Relaxed structures: Fm-3m SrCl2(110) on P21/c LaVO4(001)

3 cells of SrCl2(110) on 2 of LaVO4(001), with [001] along [100]; the film is strained by −1.7% and −3.7% in the plane and +2.5% along its normal. The learned potential PET-MAD placed the film on the substrate, for up to three pairs of terminations. DFT then relaxed up to 6 Å on each side of the interface, with the rest of the substrate held and the rest of the film rigid, and the same atoms of each slab alone.

The interface (48 Cl, 24 La, 96 O, 24 Sr and 24 V atoms), relaxed in r2SCAN+rVV10:
216
Lattice="6.707 0 0 0 14.5158 0 0 0 53.76" pbc="T T F"
O 3.799 4.621 7.204
O 3.799 11.879 7.204
O 3.355 1.456 7.796
O 3.355 8.714 7.796
O 1.444 6.176 7.874
O 1.444 13.434 7.874
V 2.485 4.872 8.24
V 2.485 12.13 8.24
O 1.301 3.582 8.427
O 1.301 10.84 8.427
La 5.758 4.83 8.615
La 5.758 12.088 8.615
O 5.638 7.222 8.654
O 5.638 14.48 8.654
La 1.194 1.166 8.964
V 4.459 1.186 8.998
La 1.194 8.424 8.964
V 4.459 8.444 8.998
O 5.48 2.527 9.395
O 5.48 9.785 9.395
O 3.42 5.187 9.658
O 3.42 12.445 9.658
O 3.435 0.877 10.339
O 3.435 8.135 10.339
O 1.069 6.583 10.619
O 1.069 13.841 10.619
O 5.733 4.795 11.145
O 5.733 12.053 11.145
O 0.88 2.116 11.199
O 0.88 9.374 11.199
V 6.675 6.089 11.794
V 6.675 13.347 11.794
La 3.283 6.136 11.888
La 3.283 13.394 11.888
O 3.135 3.654 12.128
O 3.135 10.912 12.128
O 5.528 0.034 12.209
O 5.528 7.292 12.209
La 5.341 2.502 12.287
La 5.341 9.759 12.287
V 1.964 2.448 12.472
V 1.964 9.706 12.472
O 2.899 1.128 13.037
O 1.052 5.652 13.014
O 2.899 8.386 13.037
O 1.052 12.91 13.014
O 0.87 2.857 13.698
O 0.87 10.115 13.698
O 5.294 4.401 13.918
O 5.294 11.659 13.918
O 5.112 1.606 14.602
O 3.265 6.13 14.578
O 5.112 8.864 14.602
O 3.265 13.388 14.578
V 4.216 4.827 15.16
V 4.216 12.085 15.16
La 0.826 4.766 15.32
La 0.826 12.023 15.32
O 3.056 3.611 15.541
O 0.661 7.24 15.463
O 3.056 10.869 15.541
O 0.661 14.497 15.463
La 2.89 1.137 15.684
La 2.89 8.395 15.684
V 6.207 1.198 15.845
V 6.207 8.456 15.845
O 0.452 2.501 16.427
O 5.312 5.235 16.403
O 0.452 9.759 16.427
O 5.312 12.493 16.403
O 5.13 0.772 17.087
O 5.13 8.03 17.087
O 2.847 6.486 17.307
O 2.847 13.744 17.307
O 2.665 2.023 17.991
O 0.817 4.757 17.967
O 2.665 9.281 17.991
O 0.817 12.015 17.967
V 1.769 6.06 18.549
V 1.769 13.318 18.549
La 5.086 6.121 18.71
La 5.086 13.379 18.71
O 0.608 0.018 18.931
O 4.921 3.647 18.853
O 0.608 7.276 18.931
O 4.921 10.905 18.853
La 0.443 2.492 19.073
La 0.443 9.75 19.073
V 3.76 2.431 19.234
V 3.76 9.689 19.234
O 4.712 1.128 19.816
O 2.865 5.652 19.792
O 4.712 8.386 19.816
O 2.865 12.91 19.792
O 2.682 2.857 20.476
O 2.682 10.115 20.476
O 0.4 4.401 20.696
O 0.4 11.659 20.696
O 0.217 1.606 21.38
O 5.077 6.13 21.356
O 0.217 8.864 21.38
O 5.077 13.388 21.356
V 6.035 4.831 21.935
V 6.049 12.099 21.938
La 2.658 4.786 22.117
La 2.684 12.059 22.12
O 2.442 0.017 22.238
O 4.882 3.612 22.323
O 2.434 7.285 22.254
O 4.897 10.884 22.332
La 4.679 8.379 22.428
La 4.67 1.117 22.479
V 1.259 1.201 22.649
V 1.271 8.491 22.655
O 0.467 12.544 23.149
O 2.158 2.532 23.243
O 0.44 5.253 23.163
O 2.157 9.832 23.25
O 0.123 0.731 23.83
O 0.14 8.019 23.837
O 4.559 6.329 23.967
O 4.493 13.544 24.011
O 4.356 9.072 24.708
O 4.352 1.895 24.795
O 2.592 4.733 24.915
O 2.544 12.014 25.165
V 3.538 6.107 25.297
O 6.6 10.85 25.291
La 0.154 6.105 25.43
La 0.138 13.303 25.436
V 3.518 13.414 25.407
O 6.585 3.589 25.453
O 2.327 7.31 25.524
O 2.283 0.091 25.573
V 5.489 9.666 25.843
La 2.113 2.502 25.887
La 2.162 9.733 25.935
V 5.451 2.419 25.995
O 6.397 1.143 26.641
O 4.671 5.918 26.566
O 6.485 8.501 26.631
O 4.667 13.415 26.649
O 4.373 10.264 26.969
O 4.347 2.978 27.167
Cl 1.389 4.734 27.86
Cl 0.999 11.595 28.116
Cl 2.202 1.295 28.603
Cl 2.752 7.941 28.619
Sr 4.217 4.942 28.745
Sr 5.031 0.388 28.81
Sr 5.307 9.479 29.08
Cl 4.413 12.191 29.517
Cl 5.68 2.969 30.298
Cl 5.879 6.769 30.272
Sr 2.059 12.178 31.17
Cl 0.086 14.313 31.179
Sr 1.616 2.241 31.33
Cl 2.848 4.861 31.382
Sr 1.766 7.508 31.373
Cl 0.234 9.931 31.394
Cl 3.518 0.179 31.474
Cl 3.586 9.66 31.462
Sr 5.154 0.06 33.855
Cl 0.145 2.479 33.854
Cl 3.455 2.478 33.855
Sr 5.154 4.898 33.855
Cl 0.145 7.318 33.854
Cl 3.455 7.317 33.855
Sr 5.154 9.737 33.855
Cl 0.145 12.156 33.854
Cl 3.455 12.156 33.855
Cl 0.102 0.059 36.379
Cl 3.499 0.06 36.378
Sr 1.801 2.479 36.379
Cl 0.102 4.898 36.379
Cl 3.499 4.898 36.378
Sr 1.801 7.317 36.379
Cl 0.102 9.736 36.379
Cl 3.499 9.737 36.378
Sr 1.801 12.156 36.379
Sr 5.154 0.06 38.903
Cl 0.145 2.479 38.902
Cl 3.455 2.478 38.903
Sr 5.154 4.898 38.903
Cl 0.145 7.318 38.902
Cl 3.455 7.317 38.903
Sr 5.154 9.737 38.903
Cl 0.145 12.156 38.902
Cl 3.455 12.156 38.903
Cl 0.102 0.059 41.427
Cl 3.499 0.06 41.426
Sr 1.801 2.479 41.426
Cl 0.102 4.898 41.427
Cl 3.499 4.898 41.426
Sr 1.801 7.317 41.426
Cl 0.102 9.736 41.427
Cl 3.499 9.737 41.426
Sr 1.801 12.156 41.426
Cl 0.126 2.479 43.908
Cl 3.477 2.478 43.906
Cl 0.126 7.317 43.908
Cl 3.477 7.317 43.906
Cl 0.126 12.156 43.908
Cl 3.477 12.156 43.906
Sr 5.156 0.06 44.051
Sr 5.156 4.899 44.051
Sr 5.156 9.738 44.051
Sr 1.802 2.48 46.234
Sr 1.802 7.319 46.234
Sr 1.802 12.158 46.234
Cl 0.137 0.061 46.547
Cl 3.468 0.06 46.539
Cl 0.137 4.9 46.547
Cl 3.468 4.899 46.539
Cl 0.137 9.738 46.547
Cl 3.468 9.738 46.539

The strained slab of Fm-3m SrCl2(110) alone (48 Cl and 24 Sr atoms), relaxed in r2SCAN+rVV10:
72
Lattice="6.707 0 0 0 14.5158 0 0 0 32" pbc="T T F"
Cl 0.111 2.486 7.104
Cl 3.487 2.485 7.094
Cl 0.108 7.323 7.098
Cl 3.485 7.323 7.101
Cl 0.111 12.162 7.104
Cl 3.487 12.162 7.091
Sr 5.151 0.067 7.408
Sr 5.152 4.905 7.409
Sr 5.152 9.743 7.409
Sr 1.798 2.486 9.59
Sr 1.801 7.323 9.589
Sr 1.797 12.163 9.59
Cl 0.118 0.066 9.737
Cl 3.474 0.066 9.735
Cl 0.12 4.905 9.735
Cl 3.476 4.902 9.736
Cl 0.122 9.74 9.736
Cl 3.474 9.744 9.735
Sr 5.149 0.065 12.216
Cl 0.139 2.484 12.216
Cl 3.449 2.484 12.217
Sr 5.149 4.903 12.216
Cl 0.139 7.323 12.216
Cl 3.449 7.322 12.217
Sr 5.149 9.742 12.216
Cl 0.139 12.161 12.216
Cl 3.449 12.161 12.217
Cl 0.096 0.064 14.741
Cl 3.493 0.065 14.74
Sr 1.795 2.484 14.74
Cl 0.096 4.903 14.741
Cl 3.493 4.903 14.74
Sr 1.795 7.323 14.74
Cl 0.096 9.742 14.741
Cl 3.493 9.742 14.74
Sr 1.795 12.161 14.74
Sr 5.149 0.065 17.264
Cl 0.139 2.484 17.264
Cl 3.449 2.484 17.265
Sr 5.149 4.903 17.264
Cl 0.139 7.323 17.264
Cl 3.449 7.322 17.265
Sr 5.149 9.742 17.264
Cl 0.139 12.161 17.264
Cl 3.449 12.161 17.265
Cl 0.096 0.064 19.788
Cl 3.493 0.065 19.788
Sr 1.795 2.484 19.788
Cl 0.096 4.903 19.788
Cl 3.493 4.903 19.788
Sr 1.795 7.323 19.788
Cl 0.096 9.742 19.788
Cl 3.493 9.742 19.788
Sr 1.795 12.161 19.788
Cl 0.12 2.484 22.27
Cl 3.471 2.484 22.268
Cl 0.12 7.322 22.27
Cl 3.471 7.322 22.268
Cl 0.12 12.161 22.27
Cl 3.471 12.161 22.268
Sr 5.151 0.065 22.413
Sr 5.151 4.904 22.413
Sr 5.151 9.743 22.413
Sr 1.796 2.486 24.596
Sr 1.796 7.324 24.596
Sr 1.796 12.163 24.596
Cl 0.131 0.066 24.909
Cl 3.462 0.066 24.901
Cl 0.131 4.905 24.909
Cl 3.462 4.904 24.901
Cl 0.131 9.743 24.909
Cl 3.462 9.743 24.901
